Relaxed structures: I-42m V3S(110) on Fm-3m HfN(100)

1 cell of V3S(110) on 3 of HfN(100), with [001] along [001]; the film is strained by +2.1% and −0.2% in the plane and −0.4% along its normal. The learned potential PET-MAD placed the film on the substrate, for up to three pairs of terminations. DFT then relaxed up to 6 Å on each side of the interface, with the rest of the substrate held and the rest of the film rigid, and the same atoms of each slab alone.

The interface (18 Hf, 18 N, 8 S and 24 V atoms), relaxed in r2SCAN+rVV10:
68
Lattice="3.192 3.192 0 -6.3839 3.192 0 0 0 38.4" pbc="T T F"
N -6.377 3.192 6.867
N -3.185 3.192 6.867
N 0.007 3.192 6.867
Hf -1.591 1.596 7.068
Hf -4.783 4.788 7.068
Hf -1.591 4.788 7.068
N -1.592 1.595 9.206
Hf -6.382 3.191 9.227
Hf -3.19 3.191 9.227
Hf 0.002 3.191 9.227
N -4.784 4.787 9.206
N -1.592 4.787 9.206
N 0 0 11.479
Hf -1.596 1.596 11.479
Hf 1.596 1.596 11.479
N -3.192 3.192 11.479
N 0 3.192 11.479
Hf -1.596 4.788 11.479
Hf 0.002 0.003 13.738
N -1.596 1.595 13.715
N 1.599 1.6 13.71
Hf -3.19 3.189 13.734
Hf -0.002 3.195 13.734
N -1.599 4.787 13.716
Hf -1.587 1.599 15.976
Hf 1.595 1.596 15.969
N -3.187 3.197 16.036
N 0.002 3.197 16.036
Hf -1.592 4.797 15.976
N -3.194 6.381 16.044
N -1.586 1.611 18.18
N 1.586 1.587 18.183
N -1.581 4.798 18.178
Hf -3.174 3.219 18.305
Hf 0.026 3.21 18.305
Hf 3.17 3.171 18.348
V 1.335 1.335 20.197
V -1.507 1.84 20.262
V -1.361 4.881 20.262
S 0.262 3.263 20.912
S -3.123 3.451 20.919
V 2.716 2.727 21.52
V -2.512 1.372 22.734
V -1.836 3.891 22.744
V 0.145 1.888 22.753
V -4.509 3.351 22.756
V 2.667 2.685 23.952
S 0.463 3.245 24.646
S -3.157 3.673 24.653
V -1.468 1.977 25.075
V -1.231 4.934 25.076
V 1.081 1.097 25.388
V 2.677 2.691 26.707
V -2.834 3.335 26.992
V 0.134 3.589 26.994
S -1.092 1.642 27.377
S -1.575 5.298 27.382
V 1.115 1.132 28.107
V -3.539 2.337 29.317
V -0.874 2.87 29.315
V 1.731 3.556 29.329
V -2.851 4.942 29.333
V 1.087 1.11 30.577
V -2.741 3.342 31.338
V 0.127 3.668 31.339
S -1.048 1.681 31.516
S -1.537 5.358 31.519
V 2.546 2.573 31.628

The slab of Fm-3m HfN(100) alone (18 Hf and 18 N atoms), relaxed in r2SCAN+rVV10:
36
Lattice="3.192 3.192 0 -6.3839 3.192 0 0 0 25.6" pbc="T T F"
N -6.377 3.192 7.066
N -3.185 3.192 7.066
N 0.007 3.192 7.066
Hf -1.591 1.596 7.267
Hf -4.783 4.788 7.267
Hf -1.591 4.788 7.267
N -1.592 1.595 9.405
Hf -6.382 3.191 9.426
Hf -3.19 3.191 9.426
Hf 0.002 3.191 9.426
N -4.784 4.787 9.405
N -1.592 4.787 9.405
N 0 0 11.678
Hf -1.596 1.596 11.678
Hf 1.596 1.596 11.678
N -3.192 3.192 11.678
N 0 3.192 11.678
Hf -1.596 4.788 11.678
N -1.597 1.596 13.869
N 1.595 1.596 13.869
N -1.596 4.788 13.869
Hf 0 0 13.974
Hf -3.192 3.192 13.974
Hf 0 3.192 13.974
Hf -1.597 1.597 16.128
Hf 1.595 1.597 16.128
Hf -1.597 4.789 16.128
N -0.001 0.001 16.221
N -3.193 3.193 16.221
N -0.001 3.193 16.221
Hf -0.002 0.001 18.315
Hf -3.193 3.193 18.315
Hf -0.002 3.193 18.315
N -1.597 1.597 18.494
N 1.594 1.597 18.494
N -1.597 4.789 18.494

The strained slab of I-42m V3S(110) alone (8 S and 24 V atoms), relaxed in r2SCAN+rVV10:
32
Lattice="3.192 3.192 0 -6.3839 3.192 0 0 0 25.6" pbc="T T F"
V 0.925 0.964 7.259
S 0.481 3.238 7.307
S -3.184 3.709 7.309
V -1.543 2.023 7.373
V -1.209 4.878 7.371
V 2.624 2.66 8.21
V -2.472 1.304 9.469
V 0.094 1.905 9.487
V -4.514 3.321 9.489
V -1.926 3.95 9.467
V 2.67 2.704 10.704
S 0.468 3.234 11.408
S -3.184 3.691 11.408
V -1.481 1.984 11.838
V -1.244 4.936 11.84
V 1.064 1.096 12.147
V 2.66 2.691 13.466
V -2.851 3.334 13.751
V 0.117 3.588 13.752
S -1.109 1.641 14.135
S -1.592 5.297 14.14
V 1.098 1.132 14.865
V -3.556 2.337 16.075
V -0.891 2.869 16.073
V 1.714 3.555 16.087
V -2.868 4.942 16.091
V 1.07 1.11 17.335
V -2.758 3.341 18.097
V 0.11 3.668 18.098
S -1.065 1.68 18.274
S -1.554 5.357 18.278
V 2.529 2.573 18.386
